Relaxed structures from a DFT study of N on O's site in amorphous In-Ga oxide (In:Ga = 1:2)

They can include metastable forms and reference structures, such as a clean host or a free molecule. Learned potentials proposed many of the starting structures, and made any amorphous part.

A periodic cell (Ga48In24NO107, charge +1), relaxed in r2SCAN:
180
Lattice="13.1812 0 0 0 13.1812 0 0 0 13.1812" pbc="T T T"
O 5.87 10.764 0.038
Ga 8.211 0.601 0.237
O 7.994 8.601 0.227
In 1.266 8.657 0.184
In 3.713 10.86 0.221
O 1.579 1.883 0.502
O 2.83 4.467 0.493
O 7.848 5.286 0.679
O 5.261 7.349 0.949
Ga 9.64 8.798 0.922
O 8.532 12.095 0.893
Ga 4.851 0.618 1.021
In 11.703 6.645 1.046
O 8.678 2.176 1.065
In 6.913 3.411 1.11
O 3.298 12.762 1.099
O 1.697 10.557 1.442
Ga 10.472 11.837 1.389
Ga 6.888 11.39 1.469
In 7.242 7.074 1.587
Ga 0.724 12.118 1.648
O 4.785 2.357 1.665
In 10.715 2.176 1.86
O 9.53 7.252 1.962
O 2.207 7.937 1.962
O 12.272 11.348 1.998
O 12.571 8.135 2.226
O 10.069 10.103 2.165
Ga 1.29 1.999 2.293
O 12.779 2.82 2.321
Ga 2.586 4.743 2.275
O 4.21 10.109 2.345
O 5.76 12.646 2.321
O 10.44 0.158 2.462
O 11.162 5.17 2.561
O 7.259 10.049 2.587
In 4.284 7.78 2.749
O 1.083 0.267 2.922
Ga 12.028 9.805 2.966
O 6.637 3.554 3.148
O 0.852 5.406 3.088
O 2.488 3.097 3.173
Ga 2.435 10.099 3.158
O 3.714 5.744 3.254
Ga 0.957 7.836 3.294
Ga 12.54 4.276 3.389
O 6.254 7.432 3.409
Ga 4.729 11.548 3.425
Ga 9.913 6.221 3.487
Ga 8.698 10.195 3.646
In 4.759 2.676 3.706
O 10.278 2.383 3.908
O 0.667 9.635 3.882
Ga 9.636 0.401 4.148
O 8.287 5.709 4.105
O 2.965 11.686 4.11
O 7.938 1.144 4.217
N 1.065 6.288 4.345
O 3.158 8.744 4.332
In 8.156 3.373 4.486
O 8.77 8.588 4.568
O 11.23 9.986 4.593
O 8.859 11.769 4.571
Ga 1.723 12.97 4.627
Ga 7.46 7.263 4.736
O 10.892 6.967 4.802
O 5.922 11.449 4.808
O 5.083 0.899 4.887
Ga 6.76 13.167 4.947
O 12.359 4.289 5.19
In 3 5.407 5.241
O 4.493 3.926 5.312
O 0.318 12.194 5.483
O 12.694 1.724 5.649
Ga 11.169 2.884 5.644
Ga 10.441 8.604 5.633
O 2.397 1.126 5.69
O 9.615 3.942 5.829
In 12.555 6.293 5.844
O 10.361 0.305 5.896
In 13.015 10.19 5.909
Ga 3.169 8.747 6.155
Ga 12.165 13.178 6.326
O 3.765 6.982 6.389
Ga 4.025 0.789 6.505
O 7.211 3.184 6.459
O 6.893 7.55 6.494
O 12.157 8.375 6.495
O 1.949 4.39 6.725
In 9.339 11.733 6.739
O 7.266 12.743 6.747
In 1.059 2.483 6.832
Ga 5.47 3.6 6.825
O 1.657 9.544 6.798
In 5.677 11.093 6.83
O 9.428 9.588 6.919
O 11.586 11.373 7.127
O 4.536 9.393 7.226
Ga 5.367 6.828 7.331
Ga 8.88 3.385 7.441
O 4.958 1.989 7.527
O 4.309 12.456 7.511
O 10.865 2.827 7.61
Ga 8.019 8.692 7.657
O 0.093 6.449 7.782
O 5.186 5.057 7.883
O 10.451 7.104 7.978
O 12.269 0.617 8.089
O 7.167 10.31 8.113
In 6.772 1.077 8.247
O 8.762 1.687 8.273
Ga 1.246 5.134 8.291
Ga 12.1 7.834 8.405
O 2.026 1.558 8.466
Ga 10.477 1.047 8.614
O 0.233 3.597 8.558
Ga 1.445 9.901 8.648
O 8.508 4.642 8.756
O 12.813 9.605 8.819
O 1.78 11.704 8.893
O 8.046 7.562 9.033
Ga 11.575 11.075 9.001
O 9.937 12.38 8.965
Ga 11.698 3.541 9.079
O 5.219 7.4 9.095
Ga 4.308 8.999 9.113
Ga 9.523 6.191 9.247
In 0.639 0.191 9.373
O 2.592 8.872 9.538
O 2.284 5.62 9.653
Ga 6.756 11.136 9.736
In 3.663 12.146 9.681
O 6.547 2.555 9.787
O 10.969 4.994 9.85
In 4.361 5.326 9.882
O 5.009 10.537 9.873
O 6.636 12.929 9.861
O 4.168 0.924 9.991
Ga 2.807 2.128 10.058
O 11.13 2.052 10.169
Ga 7.523 3.994 10.215
O 12.093 7.561 10.324
Ga 6.996 7.05 10.428
O 10.635 10.139 10.373
O 12.424 12.166 10.371
O 6.337 5.351 10.58
O 3.384 3.598 11.027
O 1.39 1.263 11.09
O 8.766 6.42 11.064
O 7.88 10.616 11.089
In 9.589 11.87 11.081
In 5.77 1.348 11.272
In 12.15 5.786 11.338
Ga 11.66 8.981 11.377
O 0.287 4.189 11.545
O 6.03 8.247 11.489
Ga 10.008 2.222 11.637
O 8.779 3.608 11.596
O 9.042 0.639 11.747
O 3.812 6.277 11.701
O 2.996 11.983 11.716
In 1.993 5.349 11.845
O 13.161 9.824 12.14
Ga 12.674 11.607 12.112
Ga 6.951 9.608 12.315
In 0.057 2.334 12.38
O 5.839 3.33 12.538
Ga 9.054 5.276 12.469
Ga 4.516 7.693 12.515
O 3.956 1.395 12.573
Ga 2.368 0.315 12.657
O 3.222 8.982 12.659
O 10.914 11.732 12.763
Ga 4.035 3.221 12.941
O 10.841 5.324 12.89
O 0.402 6.713 12.859
O 11.282 2.171 13.002
O 10.957 8.303 12.96
O 6.414 0.524 13.094
O 0.526 12.755 13.104

A periodic cell (Ga48In24NO107, charge +1), relaxed in HSE06:
180
Lattice="13.1812 0 0 0 13.1812 0 0 0 13.1812" pbc="T T T"
O 5.875 10.755 0.035
Ga 8.201 0.596 0.227
O 7.987 8.613 0.24
In 1.286 8.663 0.175
In 3.723 10.868 0.22
O 1.553 1.869 0.515
O 2.836 4.469 0.497
O 7.847 5.29 0.667
O 5.252 7.343 0.946
Ga 9.634 8.795 0.931
O 8.524 12.098 0.89
Ga 4.852 0.625 1.025
In 11.715 6.667 1.029
O 8.68 2.167 1.056
In 6.931 3.413 1.111
O 3.307 12.762 1.089
O 1.702 10.559 1.448
Ga 10.468 11.83 1.387
Ga 6.886 11.39 1.465
In 7.234 7.071 1.566
O 4.796 2.352 1.683
Ga 0.723 12.112 1.656
In 10.715 2.147 1.857
O 9.508 7.256 1.963
O 2.205 7.953 1.963
O 12.269 11.346 2.003
O 12.559 8.132 2.243
O 10.063 10.105 2.163
Ga 1.277 1.991 2.304
O 12.766 2.816 2.329
Ga 2.591 4.73 2.283
O 4.214 10.109 2.343
O 5.753 12.64 2.311
O 10.431 0.149 2.459
O 11.186 5.218 2.55
O 7.254 10.073 2.603
In 4.287 7.774 2.748
O 1.088 0.258 2.933
Ga 12.037 9.807 2.97
O 6.658 3.543 3.142
O 0.865 5.396 3.113
O 2.486 3.086 3.16
Ga 2.443 10.093 3.151
O 3.699 5.75 3.26
Ga 0.956 7.838 3.289
Ga 12.532 4.286 3.374
O 6.263 7.417 3.388
Ga 4.736 11.542 3.422
Ga 9.921 6.241 3.483
Ga 8.698 10.194 3.648
In 4.783 2.678 3.709
O 10.289 2.375 3.897
O 0.673 9.63 3.883
O 8.307 5.709 4.114
O 2.969 11.683 4.101
Ga 9.64 0.399 4.151
O 7.949 1.143 4.244
N 1.064 6.279 4.326
O 3.168 8.744 4.324
In 8.161 3.378 4.487
O 8.77 8.586 4.561
O 11.239 9.977 4.594
O 8.875 11.763 4.574
Ga 1.73 12.957 4.639
Ga 7.463 7.259 4.722
O 10.883 6.965 4.821
O 5.911 11.469 4.818
O 5.099 0.916 4.893
Ga 6.766 13.173 4.969
O 12.339 4.303 5.171
In 2.995 5.41 5.244
O 4.473 3.914 5.309
O 0.319 12.191 5.496
Ga 11.179 2.884 5.641
Ga 10.439 8.606 5.637
O 2.404 1.101 5.719
O 12.708 1.735 5.681
O 9.618 3.914 5.824
In 12.565 6.302 5.822
O 10.382 0.29 5.885
In 13.007 10.189 5.909
Ga 3.16 8.753 6.145
Ga 12.175 0.002 6.338
O 7.209 3.25 6.436
O 3.756 6.988 6.378
Ga 4.048 0.786 6.504
O 6.879 7.545 6.476
O 12.154 8.377 6.494
O 1.938 4.392 6.718
In 9.361 11.728 6.719
In 1.076 2.484 6.847
Ga 5.466 3.603 6.817
O 1.653 9.557 6.788
In 5.677 11.092 6.829
O 7.279 12.725 6.756
O 9.4 9.589 6.903
O 11.578 11.366 7.135
O 4.524 9.404 7.209
Ga 5.357 6.826 7.318
Ga 8.869 3.377 7.429
O 5 1.979 7.519
O 4.332 12.461 7.518
O 10.858 2.814 7.609
Ga 8.003 8.684 7.649
O 0.085 6.45 7.759
O 5.153 5.058 7.871
O 10.446 7.131 8.011
O 12.266 0.597 8.105
O 7.135 10.284 8.118
O 8.754 1.669 8.225
In 6.78 1.05 8.269
Ga 1.231 5.138 8.282
Ga 12.105 7.835 8.405
O 2.005 1.579 8.498
O 0.214 3.611 8.546
Ga 10.47 1.045 8.614
Ga 1.445 9.917 8.638
O 8.522 4.619 8.763
O 12.816 9.609 8.814
O 1.796 11.715 8.907
O 8.022 7.537 9.011
Ga 11.581 11.08 9.008
O 9.943 12.383 8.982
Ga 11.681 3.541 9.069
O 5.201 7.403 9.078
Ga 4.301 9.006 9.089
Ga 9.517 6.184 9.243
In 0.644 0.191 9.38
O 2.588 8.879 9.512
O 2.268 5.598 9.652
Ga 6.747 11.123 9.734
In 3.673 12.151 9.691
O 6.59 2.518 9.817
O 10.983 5.003 9.844
In 4.34 5.347 9.869
O 4.998 10.533 9.866
O 6.609 12.91 9.864
O 4.155 0.929 10.006
Ga 2.795 2.13 10.087
O 11.102 2.062 10.16
Ga 7.524 3.989 10.219
O 12.117 7.563 10.332
Ga 6.985 7.035 10.415
O 10.651 10.146 10.388
O 12.448 12.155 10.374
O 6.318 5.338 10.546
O 3.385 3.606 11.033
O 1.374 1.268 11.103
O 8.746 6.407 11.051
O 7.878 10.617 11.085
In 9.592 11.862 11.083
In 5.752 1.349 11.279
In 12.156 5.788 11.331
Ga 11.669 8.977 11.383
O 6.04 8.232 11.491
Ga 10.006 2.217 11.643
O 8.788 3.612 11.597
O 0.29 4.206 11.577
O 3.795 6.296 11.686
O 3.017 11.995 11.723
O 9.056 0.628 11.754
In 1.998 5.348 11.85
Ga 12.674 11.603 12.116
O 13.158 9.82 12.16
Ga 6.954 9.604 12.308
In 0.061 2.351 12.394
Ga 9.058 5.28 12.463
Ga 4.516 7.696 12.511
O 3.945 1.413 12.584
O 5.842 3.33 12.561
Ga 2.366 0.314 12.667
O 3.232 8.993 12.665
O 10.914 11.738 12.763
Ga 4.042 3.234 12.942
O 10.842 5.362 12.876
O 0.408 6.731 12.862
O 11.289 2.181 13.002
O 10.949 8.313 12.965
O 6.406 0.53 13.086
O 0.537 12.733 13.11

A periodic cell (Ga48In24NO107, net moment 1 μB), relaxed in r2SCAN:
180
Lattice="13.1812 0 0 0 13.1812 0 0 0 13.1812" pbc="T T T"
O 5.872 10.755 0.029
O 8.027 8.603 0.212
In 1.261 8.682 0.181
In 3.706 10.848 0.217
Ga 8.2 0.583 0.262
O 2.852 4.474 0.44
O 1.57 1.89 0.504
O 7.848 5.286 0.658
Ga 9.677 8.724 0.946
O 8.507 12.081 0.926
Ga 4.827 0.603 1.034
In 11.874 6.511 1.031
O 5.25 7.327 0.963
O 8.676 2.168 1.07
In 6.923 3.418 1.094
O 3.269 12.753 1.087
O 1.667 10.549 1.396
Ga 10.464 11.802 1.41
Ga 6.862 11.364 1.488
In 7.24 7.086 1.585
Ga 0.715 12.108 1.647
O 4.707 2.345 1.666
In 10.707 2.168 1.871
O 9.403 7.256 2.031
O 2.174 8.036 2.05
O 12.269 11.314 2.009
Ga 2.405 4.808 2.182
O 12.514 8.075 2.231
O 10.057 10.072 2.165
Ga 1.24 2.007 2.295
O 12.724 2.798 2.336
O 4.176 10.069 2.283
O 5.708 12.608 2.325
O 0.649 5.54 2.405
O 10.428 0.139 2.463
O 11.074 5.126 2.53
O 7.226 10.014 2.6
In 4.284 7.75 2.781
O 1.061 0.268 2.911
Ga 12.076 9.763 2.99
O 6.616 3.542 3.125
Ga 2.364 9.936 3.112
O 2.363 3.188 3.162
O 3.543 5.763 3.233
Ga 0.857 7.517 3.232
Ga 12.615 4.39 3.256
O 6.241 7.366 3.425
Ga 4.65 11.478 3.403
Ga 9.899 6.205 3.491
Ga 8.693 10.162 3.627
In 4.695 2.74 3.682
O 10.232 2.347 3.917
O 0.644 9.53 3.884
O 2.888 11.62 4.043
Ga 9.603 0.371 4.146
O 8.284 5.679 4.147
O 7.906 1.12 4.198
O 3.32 8.819 4.369
In 8.155 3.365 4.462
O 8.738 8.589 4.608
O 11.22 9.97 4.593
O 8.843 11.736 4.557
Ga 1.712 12.93 4.601
Ga 7.455 7.237 4.747
O 10.884 6.974 4.798
O 5.845 11.465 4.794
O 5.045 0.954 4.874
N 1.105 6.62 4.853
Ga 6.689 13.178 4.918
O 12.415 4.338 5.073
O 4.477 3.978 5.298
In 2.936 5.429 5.261
O 0.297 12.176 5.463
O 12.674 1.726 5.633
Ga 11.2 2.932 5.56
Ga 10.421 8.608 5.641
O 2.372 1.095 5.675
O 9.64 3.968 5.798
O 10.344 0.261 5.891
In 13.028 10.151 5.879
In 12.469 6.299 5.959
Ga 3.16 8.717 6.164
Ga 12.151 13.16 6.31
O 7.219 3.206 6.422
O 3.78 6.965 6.422
Ga 4.005 0.796 6.497
O 6.893 7.538 6.508
O 12.102 8.397 6.562
In 9.321 11.715 6.724
O 7.227 12.74 6.718
In 1.044 2.45 6.832
Ga 5.471 3.605 6.792
O 1.954 4.342 6.76
O 1.646 9.512 6.816
In 5.647 11.083 6.814
O 9.42 9.587 6.947
O 11.6 11.354 7.134
Ga 5.374 6.813 7.346
O 4.512 9.395 7.254
Ga 8.899 3.389 7.403
O 4.957 1.998 7.509
O 4.294 12.461 7.504
O 10.87 2.833 7.572
Ga 8.002 8.687 7.661
O 5.218 5.038 7.891
O 13.172 6.385 7.914
O 10.421 7.062 7.951
O 12.268 0.618 8.07
O 7.144 10.308 8.102
In 6.764 1.067 8.235
O 8.756 1.682 8.218
Ga 1.227 5.103 8.304
Ga 12.045 7.845 8.44
O 2.034 1.519 8.455
Ga 10.466 1.038 8.577
O 0.235 3.547 8.585
O 8.502 4.624 8.738
Ga 1.43 9.88 8.659
O 12.805 9.592 8.879
O 1.76 11.689 8.894
Ga 11.568 11.063 9.002
O 9.925 12.377 8.953
Ga 11.684 3.519 9.062
O 5.226 7.392 9.11
O 8.045 7.57 9.051
Ga 4.301 8.986 9.125
Ga 9.509 6.172 9.243
In 0.623 0.182 9.37
O 2.294 5.61 9.639
O 2.586 8.874 9.566
Ga 6.743 11.13 9.728
In 3.643 12.129 9.675
O 6.561 2.532 9.792
O 10.949 4.961 9.843
In 4.372 5.292 9.874
O 4.999 10.531 9.887
O 6.65 12.924 9.855
O 4.177 0.901 9.982
Ga 2.813 2.107 10.044
O 11.097 2.031 10.145
Ga 7.533 3.978 10.207
O 11.972 7.562 10.335
Ga 6.992 7.039 10.437
O 10.617 10.142 10.388
O 12.397 12.176 10.375
O 6.348 5.332 10.579
O 3.403 3.576 10.995
O 1.384 1.26 11.082
O 8.77 6.399 11.06
O 7.873 10.616 11.076
In 9.577 11.875 11.075
In 5.768 1.333 11.277
In 12.153 5.778 11.291
Ga 11.621 8.978 11.416
O 0.292 4.193 11.544
O 6.042 8.238 11.506
Ga 10.002 2.203 11.634
O 8.782 3.597 11.596
O 3.834 6.279 11.672
O 2.975 11.969 11.711
O 9.023 0.628 11.763
In 2.01 5.354 11.819
O 13.133 9.829 12.138
Ga 12.65 11.612 12.116
Ga 6.972 9.606 12.318
In 0.053 2.338 12.38
O 5.831 3.307 12.542
Ga 9.077 5.268 12.471
Ga 4.523 7.681 12.521
O 3.947 1.376 12.562
Ga 2.352 0.306 12.656
O 3.22 8.96 12.665
O 0.45 6.749 12.769
O 10.891 11.72 12.774
O 10.874 5.297 12.869
O 11.277 2.154 12.994
Ga 4.027 3.198 12.954
O 10.994 8.225 12.995
O 6.402 0.527 13.116
O 0.501 12.764 13.105

A periodic cell (Ga48In24NO107, net moment 1 μB), relaxed in HSE06:
180
Lattice="13.1812 0 0 0 13.1812 0 0 0 13.1812" pbc="T T T"
O 5.878 10.745 0.027
Ga 8.191 0.579 0.249
O 8.029 8.614 0.217
In 1.289 8.691 0.164
In 3.718 10.855 0.22
O 2.853 4.477 0.444
O 1.544 1.877 0.517
O 7.859 5.301 0.645
O 8.5 12.086 0.921
Ga 4.825 0.608 1.039
In 11.925 6.517 1.015
O 5.242 7.328 0.961
Ga 9.677 8.713 0.958
O 8.685 2.159 1.056
In 6.965 3.435 1.086
O 3.277 12.751 1.078
O 1.672 10.55 1.401
Ga 10.461 11.793 1.407
Ga 6.861 11.365 1.483
In 7.228 7.095 1.57
O 4.682 2.334 1.687
Ga 0.713 12.101 1.654
In 10.71 2.135 1.867
O 2.17 8.041 2.039
O 12.267 11.31 2.013
O 9.352 7.279 2.059
Ga 2.393 4.803 2.186
O 10.051 10.074 2.162
Ga 1.222 2.004 2.306
O 12.706 2.799 2.337
O 12.496 8.065 2.259
O 4.178 10.073 2.283
O 5.703 12.602 2.315
O 0.643 5.539 2.391
O 10.422 0.127 2.461
O 11.085 5.179 2.515
O 7.222 10.036 2.613
In 4.281 7.741 2.779
O 1.063 0.262 2.92
Ga 12.083 9.762 2.994
O 6.641 3.519 3.106
Ga 2.37 9.939 3.107
O 2.339 3.191 3.157
Ga 12.599 4.401 3.24
O 3.524 5.769 3.237
Ga 0.861 7.528 3.225
O 6.24 7.355 3.41
Ga 4.657 11.476 3.402
Ga 9.897 6.225 3.488
Ga 8.692 10.159 3.628
In 4.727 2.738 3.684
O 10.241 2.34 3.905
O 0.649 9.531 3.882
O 2.893 11.622 4.039
Ga 9.608 0.369 4.149
O 7.916 1.117 4.223
O 8.293 5.677 4.157
O 3.317 8.812 4.356
In 8.16 3.369 4.462
O 8.73 8.592 4.613
O 11.227 9.957 4.594
O 8.861 11.729 4.56
Ga 1.715 12.921 4.612
Ga 7.453 7.234 4.735
N 1.102 6.61 4.838
O 10.858 6.966 4.829
O 5.837 11.483 4.804
Ga 6.698 0 4.942
O 5.062 0.966 4.88
O 12.394 4.351 5.053
O 4.468 3.963 5.292
In 2.937 5.426 5.261
O 0.297 12.175 5.475
Ga 11.208 2.931 5.552
Ga 10.415 8.609 5.649
O 2.379 1.072 5.703
O 12.687 1.737 5.664
O 9.642 3.939 5.793
O 10.361 0.248 5.881
In 12.473 6.31 5.941
In 13.02 10.15 5.877
Ga 3.153 8.722 6.151
Ga 12.159 13.166 6.322
O 7.218 3.256 6.403
O 3.773 6.969 6.406
Ga 4.027 0.792 6.497
O 6.878 7.533 6.493
O 12.101 8.399 6.559
In 9.346 11.706 6.705
O 7.239 12.721 6.729
In 1.061 2.453 6.846
Ga 5.471 3.605 6.788
O 1.945 4.345 6.752
O 1.643 9.527 6.803
In 5.647 11.082 6.814
O 9.396 9.589 6.94
O 11.589 11.351 7.141
O 4.5 9.404 7.235
Ga 5.363 6.81 7.336
Ga 8.892 3.376 7.393
O 4.997 1.987 7.502
O 4.315 12.465 7.51
O 10.859 2.818 7.571
Ga 7.984 8.68 7.654
O 5.186 5.038 7.881
O 13.169 6.388 7.888
O 10.42 7.09 7.981
O 12.264 0.6 8.085
O 7.111 10.283 8.107
O 8.748 1.663 8.182
In 6.772 1.042 8.257
Ga 1.216 5.107 8.295
Ga 12.053 7.847 8.441
O 2.012 1.542 8.485
Ga 10.459 1.033 8.581
O 0.215 3.563 8.569
Ga 1.431 9.897 8.646
O 8.516 4.601 8.743
O 12.809 9.598 8.866
O 1.776 11.7 8.907
Ga 11.669 3.517 9.049
O 8.022 7.545 9.028
Ga 11.571 11.066 9.011
O 9.931 12.376 8.972
O 5.209 7.394 9.094
Ga 4.293 8.991 9.101
Ga 9.504 6.164 9.235
In 0.628 0.181 9.376
O 2.582 8.88 9.539
O 2.283 5.588 9.638
Ga 6.733 11.118 9.726
In 3.652 12.134 9.687
O 6.6 2.5 9.824
O 10.963 4.97 9.833
In 4.357 5.304 9.867
O 4.988 10.527 9.877
O 6.617 12.908 9.858
O 4.162 0.906 9.996
O 11.073 2.04 10.137
Ga 2.801 2.11 10.073
Ga 7.539 3.973 10.213
O 12.01 7.567 10.343
Ga 6.985 7.025 10.425
O 10.636 10.145 10.408
O 12.421 12.165 10.377
O 6.336 5.32 10.55
O 3.408 3.583 11.001
O 8.758 6.389 11.045
O 1.368 1.263 11.096
O 7.872 10.62 11.071
In 9.581 11.866 11.079
In 5.746 1.338 11.285
In 12.16 5.778 11.279
Ga 11.629 8.97 11.43
O 6.055 8.224 11.507
Ga 10.002 2.198 11.64
O 8.795 3.605 11.6
O 0.296 4.209 11.57
O 3.822 6.296 11.658
O 2.995 11.98 11.719
O 9.036 0.618 11.767
In 2.019 5.349 11.822
Ga 12.65 11.607 12.118
O 13.131 9.825 12.159
Ga 6.979 9.603 12.311
In 0.059 2.356 12.39
Ga 9.093 5.279 12.463
Ga 4.527 7.683 12.515
O 3.935 1.392 12.571
O 5.832 3.307 12.579
Ga 2.348 0.303 12.665
O 3.237 8.973 12.665
O 0.47 6.764 12.768
O 10.893 11.727 12.774
O 10.886 5.335 12.857
O 11.287 2.162 12.991
Ga 4.034 3.203 12.982
O 10.995 8.224 13.009
O 6.392 0.537 13.109
O 0.511 12.741 13.111

A periodic cell (Ga48In24NO107, charge -1), relaxed in r2SCAN:
180
Lattice="13.1812 0 0 0 13.1812 0 0 0 13.1812" pbc="T T T"
O 5.879 10.757 0.016
O 8.014 8.602 0.215
In 1.261 8.689 0.198
In 3.71 10.849 0.217
Ga 8.197 0.582 0.27
O 2.878 4.444 0.391
O 1.562 1.883 0.504
O 7.834 5.272 0.678
O 8.51 12.083 0.93
Ga 4.844 0.604 1.031
In 11.777 6.591 1.04
O 5.249 7.309 0.977
Ga 9.654 8.77 0.95
O 8.665 2.164 1.086
In 6.894 3.401 1.125
O 3.28 12.772 1.074
O 1.687 10.551 1.381
Ga 10.469 11.802 1.419
Ga 6.863 11.351 1.483
In 7.25 7.077 1.589
Ga 0.717 12.093 1.65
O 4.809 2.327 1.692
In 10.703 2.173 1.881
O 9.483 7.243 1.99
O 12.269 11.287 1.974
Ga 2.487 4.731 2.149
O 2.202 8.042 2.054
O 10.038 10.093 2.172
Ga 1.24 1.98 2.295
O 12.729 2.785 2.337
O 12.603 8.049 2.285
O 4.196 10.091 2.255
O 5.726 12.597 2.327
O 0.732 5.488 2.408
O 10.441 0.143 2.478
O 11.111 5.145 2.533
O 7.233 10.002 2.597
In 4.304 7.76 2.804
O 1.046 0.249 2.921
Ga 12.176 9.759 3.02
O 2.395 3.138 3.148
Ga 2.384 9.946 3.12
O 6.637 3.574 3.162
Ga 12.643 4.385 3.239
O 3.573 5.736 3.202
Ga 0.957 7.303 3.187
O 6.268 7.361 3.424
Ga 4.68 11.464 3.417
Ga 9.938 6.226 3.508
Ga 8.699 10.169 3.63
In 4.771 2.654 3.714
O 10.237 2.376 3.928
O 0.678 9.738 3.915
O 2.925 11.659 4.022
O 8.318 5.697 4.135
Ga 9.603 0.388 4.156
O 7.903 1.122 4.218
O 3.416 8.903 4.368
In 8.173 3.372 4.484
O 8.777 8.57 4.57
O 11.23 9.977 4.577
O 8.805 11.754 4.553
Ga 1.732 12.923 4.611
O 10.943 6.981 4.805
Ga 7.473 7.239 4.758
O 5.871 11.401 4.815
O 5.087 0.871 4.884
N 1.326 6.889 4.964
Ga 6.746 13.102 4.954
O 12.455 4.392 5.056
In 2.902 5.309 5.208
O 4.446 3.882 5.307
O 0.314 12.235 5.523
O 12.661 1.764 5.642
Ga 11.222 3.007 5.573
Ga 10.44 8.613 5.633
O 2.404 1.09 5.683
O 9.646 4.004 5.812
Ga 2.531 8.229 5.826
O 10.334 0.257 5.894
In 12.657 6.404 5.865
In 13.011 10.207 5.897
Ga 12.134 0.015 6.322
O 7.219 3.237 6.441
O 3.683 6.864 6.374
Ga 4.045 0.762 6.496
O 6.913 7.561 6.5
O 12.099 8.425 6.578
In 9.275 11.727 6.747
O 7.264 12.736 6.74
In 1.049 2.421 6.85
Ga 5.468 3.657 6.823
O 1.907 4.318 6.764
O 1.63 9.509 6.802
In 5.513 10.873 6.777
O 9.419 9.602 6.915
O 11.589 11.381 7.151
Ga 5.253 7.066 7.299
O 4.613 9.106 7.307
Ga 8.9 3.418 7.418
O 4.973 2 7.497
O 4.326 12.403 7.49
O 10.875 2.869 7.581
Ga 8.021 8.69 7.659
O 5.2 5.148 7.829
O 13.127 6.369 7.899
O 10.352 7.151 8.014
O 12.268 0.649 8.081
O 7.162 10.335 8.056
In 6.78 1.06 8.211
O 8.768 1.704 8.224
Ga 1.19 5.096 8.306
Ga 12.017 7.843 8.439
O 2.043 1.489 8.454
Ga 10.466 1.055 8.595
O 0.243 3.524 8.636
Ga 1.424 9.864 8.635
O 8.494 4.637 8.761
O 12.795 9.593 8.892
O 1.749 11.683 8.865
Ga 11.564 11.069 9.01
O 9.927 12.396 8.974
Ga 11.681 3.545 9.075
O 7.998 7.607 9.076
Ga 4.266 8.971 9.149
O 5.179 7.355 9.183
Ga 9.47 6.202 9.277
In 0.623 0.173 9.373
O 2.252 5.638 9.636
O 2.559 8.93 9.637
Ga 6.743 11.13 9.682
In 3.628 12.1 9.667
O 6.565 2.514 9.782
In 4.347 5.338 9.796
O 10.942 4.988 9.851
O 5.003 10.528 9.88
O 6.687 12.925 9.851
O 4.183 0.869 9.974
Ga 2.829 2.086 10.028
O 11.095 2.05 10.16
Ga 7.508 3.975 10.218
O 11.991 7.566 10.346
Ga 6.907 7.029 10.404
O 10.614 10.152 10.396
O 12.4 12.182 10.382
O 6.308 5.308 10.583
O 3.417 3.582 10.932
O 1.39 1.265 11.079
O 8.719 6.404 11.071
O 7.862 10.609 11.052
In 9.557 11.879 11.079
In 5.793 1.287 11.254
In 12.141 5.785 11.315
Ga 11.64 8.994 11.407
O 6.022 8.228 11.53
Ga 9.994 2.213 11.644
O 8.773 3.6 11.599
O 0.286 4.206 11.572
O 3.83 6.267 11.667
O 2.974 11.975 11.711
O 9.017 0.638 11.771
In 1.991 5.389 11.812
O 13.141 9.843 12.143
Ga 12.643 11.622 12.127
Ga 6.965 9.601 12.298
In 0.052 2.338 12.379
O 5.876 3.29 12.521
Ga 9.043 5.272 12.472
Ga 4.511 7.664 12.539
O 3.956 1.399 12.552
Ga 2.36 0.317 12.658
O 3.219 8.954 12.67
Ga 4.06 3.236 12.812
O 0.43 6.765 12.787
O 10.882 11.743 12.775
O 10.838 5.331 12.875
O 11.272 2.171 13.003
O 10.992 8.29 13.006
O 6.403 0.499 13.101
O 0.502 12.768 13.111
